Relaxed structures from a DFT study of an O vacancy near the interface of amorphous Al2O3 on amorphous In3GaZn2O8

They can include metastable forms and reference structures, such as a clean host or a free molecule. Learned potentials proposed many of the starting structures, and made any amorphous part.

A periodic cell (Al52Ga10In30O158Zn20), relaxed in r2SCAN:
270
Lattice="11 0 0 0 11 0 0 0 26.1985" pbc="T T T"
O 7.547 9.487 0.226
O 0.315 10.091 0.19
In 8.22 3.52 0.39
O 5.543 7.152 0.612
Zn 3.613 0.299 0.75
In 2.568 3.692 0.693
Zn 6.921 0.248 0.795
O 9.159 5.196 1.034
Ga 5.718 5.26 1.054
In 3.472 7.457 1.109
O 1.327 7.803 1.149
In 9.4 9.188 1.08
O 5.976 3.188 1.155
In 10.938 6.236 1.301
O 3.838 5.215 1.416
Zn 0.026 2.289 1.606
O 9.164 2.236 1.685
O 3.297 9.647 1.719
O 3.366 1.962 1.843
Zn 1.36 9.766 1.972
O 5.877 0.087 2.421
O 9.411 7.528 2.376
O 1.291 3.482 2.472
O 0.872 0.696 2.593
O 8.862 10.542 2.595
In 5.319 2.086 2.799
O 6.498 5.637 2.765
Zn 8.429 5.71 2.763
O 3.938 7.258 3.17
Ga 2.283 1.708 3.403
Zn 4.119 5.188 3.429
Zn 8.869 2.7 3.518
O 0.549 6.444 3.509
Ga 10.332 0.043 3.582
O 0.232 9.378 3.633
In 4.265 9.503 3.577
O 7.154 1.97 3.935
O 9.441 4.479 4.004
Ga 10.194 7.698 4.092
In 7.261 10.699 4.147
O 3.553 0.458 4.213
O 4.691 3.517 4.188
Zn 2.288 7.111 4.249
O 6.124 8.938 4.24
In 0.644 4.397 4.297
O 10.053 1.508 4.608
In 6.38 6.897 4.573
O 2.631 5.292 4.826
O 1.78 2.562 4.977
O 8.531 7.112 4.969
O 2.924 8.718 5.193
Zn 1.158 9.466 5.381
O 8.877 10.165 5.548
In 6.303 2.889 5.616
O 6.843 5.001 5.68
O 10.847 8.042 5.871
Zn 4.288 0.533 6.001
O 6.34 0.499 5.971
In 8.954 4.979 6.055
In 3.113 3.892 6.211
O 0.101 4.835 6.288
O 5.124 6.917 6.267
In 9.165 1.051 6.475
Zn 1.189 1.564 6.558
O 4.515 2.394 6.619
O 8.129 2.953 6.741
In 8.882 8.398 6.821
O 1.157 10.633 6.863
Zn 0.391 6.544 7.07
In 3.869 8.27 7.101
Zn 5.846 5.474 7.317
O 10.616 1.96 7.547
O 9.353 6.421 7.642
O 4.279 10.317 7.576
O 2.118 2.835 7.77
O 1.776 7.753 7.864
O 7.157 8.73 7.943
In 6.414 10.757 7.976
O 4.159 4.723 8.086
Ga 0.926 9.46 8.228
O 8.347 0.539 8.368
In 3.997 2.544 8.707
In 7.777 2.766 8.845
O 10.166 9.147 8.784
O 5.945 1.707 8.914
O 6.824 4.818 8.912
In 0.38 3.02 9.116
Zn 8.635 5.592 9.245
O 4.357 8.038 9.217
O 9.44 3.847 9.703
Zn 2.288 7.496 9.807
O 1.809 9.649 9.845
In 6.558 8.153 9.872
In 3.949 10.109 9.854
O 3.257 1.073 10.003
In 4.822 5.2 10.055
In 9.272 0.066 10.152
O 6.073 10.193 10.161
Ga 10.155 8.045 10.335
O 10.85 1.342 10.401
O 1.837 3.745 10.403
O 8.5 7.197 10.397
O 0.531 6.9 10.608
Zn 1.497 0.438 10.669
O 4.633 3.247 10.726
Zn 5.959 1.627 10.916
O 7.957 1.659 10.865
O 3.207 6.314 11.058
O 6.013 6.507 11.141
O 9.853 9.511 11.51
Ga 3.001 2.759 11.574
In 9.233 2.942 11.848
In 1.428 5.316 11.846
O 3.73 9.54 12
Zn 7.869 6.388 12.134
O 2.105 1.299 12.325
In 4.487 7.487 12.294
O 10.84 4.006 12.419
O 7.949 4.529 12.587
O 5.311 1.231 12.681
O 6.243 8.575 12.685
Zn 5.516 10.348 12.789
O 2.9 4.091 12.854
O 10.01 1.399 13.297
Ga 9.917 8.966 13.29
O 8.7 7.564 13.49
Ga 0.829 1.446 13.598
In 2.457 9.48 13.641
O 0.623 8.39 13.724
O 0.901 5.672 14.013
O 3.397 7.54 14.004
Al 10.949 4.229 14.144
Ga 5.886 2.055 14.196
O 5.675 3.902 14.24
Al 7.523 4.219 14.273
Zn 3.843 4.499 14.371
O 7.696 2.417 14.46
In 7.132 8.515 14.578
O 1.313 10.961 14.578
O 0.923 2.889 14.732
O 6.346 10.465 14.67
O 9.401 9.923 14.814
Al 0.748 7.1 14.94
O 9.435 4.501 15.02
In 9.137 1.08 15.208
O 7.27 5.712 15.344
O 3.06 9.399 15.721
Al 3.633 7.648 15.85
O 5.237 1.582 15.923
O 4.041 5.779 15.903
Al 8.963 5.978 15.94
O 10.204 7.261 15.851
O 5.612 7.693 15.941
O 1.913 6.899 16.22
Al 6.137 0.073 16.286
O 2.997 3.538 16.285
Al 9.761 8.965 16.304
Al 1.814 10.538 16.27
Al 5.762 5.865 16.386
Al 1.216 2.656 16.489
O 8.074 8.471 16.622
O 10.38 2.074 16.691
Al 2.365 5.207 16.696
O 7.821 0.405 16.789
O 2.042 1.159 16.887
Al 4.532 2.883 16.949
O 0.276 9.734 16.939
O 0.636 4.327 17.041
O 5.728 4.195 17.22
Al 9.769 3.597 17.393
O 5.487 9.861 17.394
O 8.878 5.179 17.522
Al 6.528 8.29 17.486
O 8.03 2.902 17.826
O 3.843 7.767 17.866
O 6.609 6.425 17.965
Al 7.257 4.477 18.112
O 2.577 10.277 18.222
Al 7.905 1.246 18.338
Al 4.074 9.423 18.341
O 4.195 2.053 18.449
O 2.533 5.322 18.454
Al 2.53 1.16 18.714
Al 0.821 9.643 18.677
O 1.42 2.601 18.83
Al 2.693 6.984 18.952
Al 1.089 4.397 19.088
O 6.456 0.633 19.163
O 10.18 3.52 19.191
O 1.313 8.024 19.169
O 6.811 8.575 19.243
O 10.135 9.116 19.277
O 9.312 0.912 19.367
Al 10.87 1.882 19.546
O 0.018 5.781 19.453
O 0.768 0.235 19.567
Al 7.197 6.844 19.691
O 7.488 4.773 19.872
Al 10.646 7.466 19.918
Al 5.059 1.583 19.96
Al 9.418 5.065 19.976
O 8.905 6.839 20.059
O 4.513 9.397 20.137
Al 6.36 10.033 20.281
Al 9.458 10.381 20.259
O 3.336 0.917 20.4
O 3.404 6.815 20.556
O 1.795 4.354 20.926
O 5.908 6.431 20.865
O 5.891 2.878 20.956
O 7.95 10.239 21.069
O 0.406 1.937 21.29
Al 6.113 4.679 21.314
Al 4.802 7.804 21.296
O 5.553 0.407 21.384
Al 0.929 0.223 21.467
O 2.055 9.856 21.548
Al 3.772 10.518 21.476
O 0.137 7.455 21.633
O 9.83 4.654 21.659
Al 2.918 5.531 21.654
O 10.388 10.427 21.736
O 6.139 8.822 21.972
Al 1.336 3.129 22.113
O 4.337 4.602 22.205
Al 6.472 1.727 22.288
Al 1.683 8.185 22.393
Al 0.1 5.783 22.55
O 3.6 8.303 22.585
O 8.14 2.3 22.686
Al 7.532 9.592 22.653
O 7.165 4.873 22.824
O 1.873 6.337 22.828
O 2.741 2.427 22.995
Al 8.787 4.08 22.977
O 3.965 10.929 23.287
O 0.992 0.445 23.425
O 0.646 4.079 23.391
Al 10.413 10.008 23.424
Al 4.11 3.424 23.513
O 8.948 8.906 23.477
O 7.02 0.097 23.575
O 5.557 2.412 23.68
O 9.825 5.916 23.804
Al 2.635 0.873 23.873
O 0.715 8.835 23.864
O 4.972 6.442 24.065
Al 8.476 1.465 24.247
Al 6.516 5.764 24.235
Al 4.112 7.909 24.209
Al 5.391 10.797 24.341
Al 9.211 7.394 24.432
O 9.797 0.322 24.552
O 9.31 3.375 24.607
O 5.357 9.096 24.817
O 7.521 7.111 24.854
Al 0.032 3.848 25.008
Al 0.508 0.606 25.327
O 3.963 3.39 25.295
O 2.787 8.046 25.341
O 2.327 0.588 25.542
O 7.424 1.785 25.647
Al 5.646 2.594 25.592
O 6.537 4.594 25.563
Al 1.014 8.466 25.622
O 5.166 0.762 25.811
O 10.243 7.771 25.823
Al 6.516 8.212 25.837
O 0.436 2.31 25.851
O 0.919 4.894 26.145

A periodic cell (Al104Ga20In60O315Zn40, charge +2), relaxed in HSE06:
539
Lattice="11 11 0 -11 11 0 0 0 26.1985" pbc="T T T"
O 0.835 15.829 0.029
O 7.561 9.406 0.207
O 0.333 10.027 0.228
O 0.34 21.097 0.162
O -3.445 9.477 0.264
Zn -5.71 16.183 0.281
In -2.824 3.501 0.425
In -2.821 14.64 0.512
In 2.483 3.707 0.624
O -5.46 7.23 0.617
O 5.545 7.139 0.732
Zn 6.904 11.147 0.746
Zn 3.591 11.217 0.75
In 2.636 14.673 0.718
Zn -4.026 11.258 0.779
Zn -7.331 11.41 0.767
Ga -5.263 5.362 1.007
O -4.944 14.234 1.016
In -1.573 20.239 1.012
O -1.765 5.095 1.139
In 3.472 7.502 1.119
In -1.611 9.09 1.103
O 6.002 14.103 1.073
In 3.486 18.507 1.119
O 1.35 18.792 1.12
O 1.302 7.701 1.18
In -0.134 17.266 1.251
O 3.658 5.242 1.447
In 0.088 5.996 1.429
O 3.882 16.224 1.415
O -2.008 16.257 1.522
Zn -0.008 2.445 1.598
Zn 0.098 13.254 1.586
O -1.86 2.245 1.742
O -7.69 9.75 1.733
O -1.759 13.376 1.741
O 3.284 9.596 1.8
O 3.4 12.873 1.828
Zn -9.62 9.77 1.916
Zn 1.333 9.705 2.003
O -7.631 13.115 1.97
O 0.987 3.977 2.264
O -1.338 18.686 2.332
O -1.568 7.471 2.428
O 5.925 10.957 2.434
O -5.095 11.242 2.426
O -10.112 11.836 2.513
O 1.396 14.447 2.458
O -2.132 10.533 2.584
O 8.907 10.515 2.612
O 0.887 11.689 2.619
In 5.427 12.96 2.675
In -5.527 13.261 2.685
O -4.517 5.618 2.751
Zn -2.57 5.734 2.774
O -6.974 7.347 3.15
O 3.947 7.221 3.188
Ga 4.131 5.333 3.272
Zn -2.266 16.866 3.327
Ga 2.352 12.684 3.425
Zn 4.244 15.966 3.385
Ga -0.656 11.031 3.548
Ga 10.384 11.134 3.482
Ga -8.647 12.56 3.464
O 0.654 17.47 3.545
Zn -2.117 2.703 3.581
In -6.738 9.521 3.588
Zn -2.03 13.698 3.59
O 0.544 6.456 3.674
O 0.209 9.366 3.679
In 4.252 9.462 3.654
O -5.64 15.092 3.714
O 0.378 20.531 3.666
O 7.194 12.895 3.951
O -3.82 13.072 4.006
O 4.702 14.246 4.045
Ga -0.596 18.861 4.042
Ga -0.834 7.693 4.129
O -4.855 8.99 4.144
O -1.523 4.466 4.199
In 7.296 10.688 4.181
In -3.747 10.753 4.154
In 0.845 15.45 4.227
In 0.674 4.402 4.335
Zn 2.29 7.041 4.346
O 3.457 11.35 4.277
O -7.507 11.381 4.335
Zn 2.467 18.052 4.296
O -1.344 15.374 4.363
In -4.738 6.958 4.509
O 6.074 8.989 4.455
O -0.918 1.481 4.632
O 2.852 5.149 4.583
O -0.958 12.41 4.677
O -2.354 18.255 4.738
O 2.883 16.226 4.768
O 1.765 2.597 4.856
O -2.58 7.068 4.987
O 1.764 13.567 4.973
O -8.021 8.706 5.234
O 2.831 8.677 5.229
Zn 1.3 20.577 5.42
In 6.639 7.31 5.494
Zn 1.082 9.477 5.459
In -4.657 14.287 5.492
O -4.412 4.954 5.591
O -2.213 10.147 5.608
In 6.16 13.808 5.564
O 8.81 10.192 5.675
O -0.263 8.045 5.92
O -3.957 16.248 5.913
O -0.031 19.085 5.853
In -2.367 4.981 6.031
O -4.646 11.448 6
O 6.251 11.536 5.974
Zn 4.203 11.576 6.036
Zn -6.586 11.736 6.023
O -5.803 7.06 6.317
O 0.911 4.936 6.394
O 4.862 6.781 6.415
O -6.473 13.717 6.369
In 2.808 14.975 6.439
O 0.736 15.867 6.371
Zn 1.128 1.643 6.468
In 2.874 4.142 6.454
In -1.922 12.03 6.505
In 9.194 12.099 6.505
Zn 1.016 12.609 6.501
In -1.498 15.406 6.465
O 4.362 13.471 6.62
O 7.984 13.951 6.718
In -2.191 8.366 6.81
O -3.035 13.9 6.786
O -10.037 10.725 6.884
O 0.866 10.703 6.908
In -1.853 19.419 6.86
Zn 0.354 6.579 7.099
In -7.069 8.39 7.144
Zn 0.572 17.619 7.069
In 3.715 8.273 7.156
O -0.443 2.356 7.33
Zn -5.321 5.459 7.264
O -0.571 13.534 7.261
Zn -5.226 16.369 7.441
O -1.649 6.228 7.549
O 7.155 8.371 7.521
O 4.28 10.277 7.564
O -6.725 10.434 7.622
O -1.408 17.21 7.586
O 2.166 2.636 7.798
O 1.704 7.841 7.905
In 6.44 10.75 7.891
O 2.036 13.593 7.904
O 1.861 18.877 7.877
O -3.818 8.735 8.013
In -4.556 10.743 7.984
O 4.015 15.745 8.114
O 4.081 4.681 8.23
Ga 0.941 20.534 8.248
Ga 0.841 9.533 8.313
O 8.369 11.516 8.373
O -2.615 11.583 8.422
In -6.973 13.5 8.668
In 3.985 13.468 8.708
O -0.81 20.036 8.704
O -4.262 4.827 8.847
O -0.884 9.083 8.828
In 7.708 13.789 8.828
O -5.081 12.681 8.894
O 5.943 12.678 8.932
In -3.291 13.761 8.902
O -4.186 15.806 9.005
In 0.338 2.978 9.105
Zn -2.429 5.559 9.235
O 4.359 7.995 9.202
O -6.611 8.114 9.245
In 0.334 13.962 9.161
Zn -2.327 16.55 9.211
In 6.535 7.949 9.565
O -1.643 3.804 9.733
O -1.594 14.782 9.722
O 1.869 9.626 9.848
In 4.067 10.029 9.85
Zn 2.254 18.574 9.833
Zn 2.193 7.539 9.867
In -4.471 8.171 9.918
O -9.19 9.673 9.861
O 6.26 9.977 9.886
In -7.037 10.146 9.902
O -0.011 12.081 10.008
In 4.741 16.239 10.033
O 3.456 11.968 10.053
O -7.723 12.092 10.062
O -0.172 1.211 10.173
In 4.728 5.168 10.189
O -4.905 10.225 10.184
In -1.752 11.066 10.237
In 9.114 11.118 10.271
O -2.536 18.186 10.285
Ga -0.893 19.057 10.319
O 1.759 3.74 10.39
O -2.549 7.153 10.389
Ga -0.908 8.022 10.38
O 1.757 14.807 10.408
Zn 1.655 11.425 10.65
O 0.488 17.94 10.614
O 0.468 6.884 10.652
Zn -9.524 11.441 10.677
O -6.385 14.208 10.728
O 4.545 14.29 10.698
Zn -5.082 12.555 10.927
O -3.049 12.659 10.903
O 7.878 12.704 10.918
Zn 5.854 12.731 10.956
O 3.156 17.359 11.037
O 3.153 6.353 11.089
O -5.049 6.505 11.128
O 5.964 6.554 11.096
O -1.214 9.493 11.543
Ga -8.045 13.742 11.537
O -1.211 20.517 11.481
Ga 2.927 13.904 11.604
In 1.345 16.378 11.836
In -1.868 3.01 11.905
In 1.383 5.297 11.859
O -7.288 9.539 12.033
O 3.736 9.565 12.014
In -1.927 14.005 11.978
Zn -3.223 17.492 12.106
Zn -3.199 6.423 12.164
In -6.557 7.477 12.306
In 4.478 7.527 12.288
O -8.977 12.323 12.309
O 2.048 12.419 12.263
O -0.211 3.998 12.445
O -0.218 14.976 12.394
O -3.112 4.568 12.636
O -3.146 15.617 12.585
O -4.793 8.529 12.712
O -5.683 12.202 12.711
O 5.328 12.232 12.724
O 2.902 4.098 12.803
O 6.194 8.576 12.773
Zn -5.509 10.317 12.857
Zn 5.47 10.352 12.926
O 2.879 15.227 12.855
O -1.021 1.398 13.28
Ga -1.11 8.967 13.33
O -1.001 12.383 13.257
Ga -1.106 19.985 13.286
O -2.336 7.583 13.513
O -2.334 18.609 13.457
Ga 0.793 1.445 13.619
Ga 0.812 12.459 13.581
O 0.599 8.39 13.742
In 2.44 9.438 13.658
In -8.561 9.466 13.67
O 0.599 19.409 13.713
O 0.805 16.711 13.943
O 0.872 5.671 14.007
O 3.391 7.539 14
O 3.376 18.532 14.017
Al -0.083 15.239 14.114
Al -0.074 4.229 14.171
Ga -5.113 13.057 14.202
Ga 5.893 13.052 14.243
Al -3.506 4.232 14.322
O -5.345 14.893 14.262
O 5.655 14.892 14.28
Al -3.519 15.259 14.274
Zn 3.807 4.457 14.372
O -3.287 13.438 14.359
Zn 3.829 15.494 14.409
O 1.364 10.989 14.542
O 7.699 13.433 14.467
In -3.905 8.485 14.61
In 7.121 8.518 14.618
O -9.683 10.965 14.583
O 0.913 2.892 14.738
O -4.655 10.437 14.697
O 6.36 10.481 14.723
O 0.917 13.915 14.698
O 9.404 9.942 14.814
O -1.588 9.95 14.835
Al 0.717 18.107 14.922
Al 0.726 7.09 14.95
O -1.603 15.519 14.959
O -1.581 4.51 15.052
In -1.883 12.093 15.191
In 9.123 12.088 15.214
O -3.742 5.712 15.388
O -3.746 16.727 15.353
O -7.968 9.38 15.732
O 3.043 9.391 15.719
O -0.827 18.269 15.828
O 4.032 5.774 15.898
O -0.814 7.269 15.862
Al -7.396 7.63 15.868
Al 3.619 7.637 15.852
O -5.737 12.582 15.928
O 4.026 16.779 15.94
Al -2.042 16.965 15.926
Al -2.048 5.985 15.977
O -5.403 7.683 15.963
O 5.6 7.69 15.957
O 5.244 12.583 15.959
O 1.902 6.881 16.211
O 1.88 17.86 16.192
O 3.006 3.53 16.272
Al -1.25 8.976 16.317
Al -9.198 10.533 16.282
Al 1.812 10.549 16.262
Al -4.859 11.065 16.307
Al 6.149 11.083 16.34
O 2.995 14.536 16.272
Al -1.25 19.973 16.297
Al -5.257 5.865 16.425
Al 5.746 5.866 16.398
Al 1.21 2.648 16.502
Al 1.2 13.659 16.454
O -2.938 8.476 16.625
O 8.062 8.496 16.62
O -0.635 13.091 16.633
O -0.629 2.076 16.677
Al 2.366 5.195 16.693
Al 2.35 16.195 16.719
O -3.176 11.424 16.779
O 7.836 11.42 16.805
O 0.277 9.744 16.926
O -8.953 12.153 16.883
O 2.016 12.17 16.887
O 0.266 20.724 16.944
O 0.638 4.322 17.032
Al -6.46 13.878 16.954
Al 4.526 13.887 16.967
O 0.637 15.307 17.043
O -5.267 15.194 17.22
O 5.721 15.194 17.244
Al -1.229 3.595 17.395
O -5.52 9.851 17.403
O 5.485 9.854 17.412
Al -1.221 14.578 17.42
Al -4.476 8.283 17.502
Al 6.522 8.282 17.491
O -2.107 16.159 17.495
O -2.113 5.181 17.555
O -2.958 13.896 17.829
O 8.036 13.912 17.831
O -7.188 7.758 17.868
O 3.823 7.763 17.854
O -4.394 6.42 17.98
O -4.373 17.419 17.957
Al -3.745 4.478 18.125
Al -3.727 15.475 18.09
O -8.431 10.274 18.221
O 2.576 10.287 18.205
Al -6.939 9.412 18.343
Al 4.059 9.414 18.333
Al -3.084 12.242 18.344
O 2.529 5.312 18.443
Al 7.919 12.259 18.352
O -6.795 13.044 18.452
O 4.185 13.057 18.461
O 2.522 16.312 18.469
Al 0.816 9.643 18.663
Al -8.458 12.155 18.709
Al 2.525 12.16 18.715
Al 0.815 20.631 18.682
O 1.418 2.587 18.804
Al 2.671 6.976 18.931
O 1.419 13.591 18.867
Al 2.685 17.971 18.972
Al 1.09 4.386 19.084
O 6.46 11.643 19.15
Al 1.091 15.38 19.116
O -0.802 3.516 19.187
O 1.302 8.026 19.151
O 6.813 8.561 19.24
O -4.533 11.626 19.155
O -0.812 14.504 19.206
O 1.308 19.014 19.174
O -4.202 8.559 19.253
O -0.867 9.114 19.258
O -0.86 20.107 19.296
O -1.668 11.906 19.361
O 9.321 11.919 19.376
Al -0.117 1.876 19.547
O 0.032 5.775 19.461
O 0.021 16.767 19.457
O -10.242 11.218 19.57
O 0.782 11.215 19.581
Al -0.115 12.869 19.586
Al -3.808 6.831 19.706
Al -3.792 17.834 19.682
O -3.498 15.765 19.846
O -3.523 4.771 19.88
Al -1.584 5.069 19.945
Al -0.352 7.464 19.911
Al -0.351 18.454 19.926
O -2.093 6.837 20.029
Al -5.925 12.57 19.967
Al 5.066 12.583 19.963
Al -1.57 16.051 19.992
O -6.498 9.387 20.132
O 4.513 9.382 20.127
O -2.088 17.82 20.068
Al -4.639 10.022 20.285
Al 6.369 10.026 20.259
Al -1.527 10.374 20.257
Al 9.48 10.389 20.264
O -7.669 11.917 20.401
O 3.336 11.91 20.397
O 3.393 6.812 20.525
O 3.405 17.8 20.568
O 5.9 6.415 20.828
O 1.838 4.323 20.898
O -5.095 6.416 20.883
O 7.959 10.226 21.047
O -5.076 13.855 20.964
O 5.888 13.861 20.987
O 1.8 15.351 20.956
O -3.041 10.248 21.057
O 0.448 1.925 21.282
Al -6.194 7.804 21.286
Al 4.799 7.792 21.253
O 0.433 12.903 21.318
Al -4.852 15.657 21.256
Al 6.111 15.663 21.335
Al 3.797 10.524 21.447
O -5.452 11.395 21.369
O 5.556 11.391 21.36
Al -7.223 10.517 21.472
Al -10.054 11.213 21.459
Al 0.961 11.177 21.471
O -1.21 4.669 21.63
Al 2.927 5.525 21.625
O 0.135 7.448 21.627
O -8.939 9.848 21.554
O 2.106 9.808 21.569
O 0.149 18.436 21.637
O -0.587 10.395 21.726
O -1.113 15.618 21.657
Al 2.928 16.526 21.681
O 10.394 10.447 21.752
O -4.849 8.822 21.943
O 6.143 8.798 21.954
Al 1.366 3.125 22.097
Al 1.357 14.106 22.128
O 4.371 4.642 22.214
O 4.334 15.588 22.241
Al -4.476 12.684 22.312
Al 6.483 12.684 22.311
Al 1.691 8.139 22.407
Al 1.691 19.18 22.389
Al 0.07 5.769 22.514
Al 0.123 16.763 22.539
O 3.634 8.142 22.62
O -7.39 8.294 22.58
Al -3.468 9.605 22.642
Al 7.536 9.582 22.625
O 8.141 13.298 22.691
O -3.769 15.93 22.697
O 1.849 6.285 22.801
O -2.83 13.341 22.755
O 1.877 17.337 22.847
O -3.854 4.866 22.852
Al -2.218 4.108 22.972
O 2.756 13.385 23.013
Al -2.163 15.135 23.008
O -8.246 13.486 23.054
O 0.572 4.05 23.319
O -7.05 10.938 23.282
O 3.987 10.868 23.26
Al -0.573 9.985 23.416
O 1.021 11.388 23.413
O 0.688 15.065 23.419
Al -0.578 21.023 23.434
O -2.051 8.914 23.46
O -4.013 11.102 23.521
O 6.987 11.057 23.539
O -9.981 11.454 23.452
Al 4.121 14.389 23.525
Al -6.849 14.467 23.523
O -2.048 19.914 23.471
O -5.46 13.373 23.655
O 5.562 13.377 23.7
O -1.209 5.894 23.781
O -1.218 16.892 23.751
O 0.711 8.787 23.878
Al 2.658 11.808 23.853
Al -8.345 11.909 23.882
O 0.718 19.836 23.856
O -6.028 6.45 24.109
Al -4.406 16.722 24.135
Al -4.474 5.794 24.247
Al -6.871 7.929 24.205
O 4.986 6.3 24.344
Al 4.109 7.797 24.253
Al 5.398 10.685 24.312
Al -5.606 10.828 24.313
Al 8.543 12.542 24.261
Al -2.367 12.591 24.318
Al -1.784 7.399 24.412
Al -1.783 18.392 24.386
O -1.716 3.369 24.613
O -1.15 11.318 24.554
O 9.818 11.345 24.562
O -1.622 14.38 24.665
O -3.483 7.162 24.822
O 5.362 8.994 24.816
O -5.638 9.129 24.797
O -3.463 18.063 24.841
Al 0.006 3.878 24.948
Al 0.103 14.755 25.026
Al 0.534 0.648 25.323
Al 0.557 11.515 25.331
O 3.979 14.335 25.311
O -6.935 14.534 25.326
O -4.281 15.39 25.264
O 2.811 19.077 25.343
O 2.771 7.993 25.363
O 2.364 11.467 25.51
Al -5.197 13.588 25.498
O -4.382 4.721 25.645
Al 0.971 8.375 25.648
O -8.645 11.708 25.572
O 7.44 12.74 25.635
Al 5.633 13.449 25.581
Al 1.037 19.455 25.598
O -3.467 12.762 25.685
O 0.426 2.36 25.848
O -0.791 7.755 25.82
Al -4.481 8.251 25.808
O 5.18 11.642 25.8
O -5.797 11.798 25.791
O 0.525 13.228 25.847
O -0.739 18.735 25.781
Al 6.509 8.115 25.867
O 0.965 4.95 25.96
